Relaxed crystal structures

FeTi2O5 (C2/c), relaxed in r2SCAN+U:
{"group": "C2/c", "cell": {"a": 10.065, "b": 5.201, "c": 7.047, "beta": 110.6}, "sites": [["Ti", "8f", 0.1336, 0.4832, 0.2186], ["Fe", "4a", 0, 0, 0], ["O", "4e", 0, 0.2128, 0.25], ["O", "8f", 0.0858, 0.362, 0.9426], ["O", "8f", 0.1972, 0.1808, 0.6664]]}
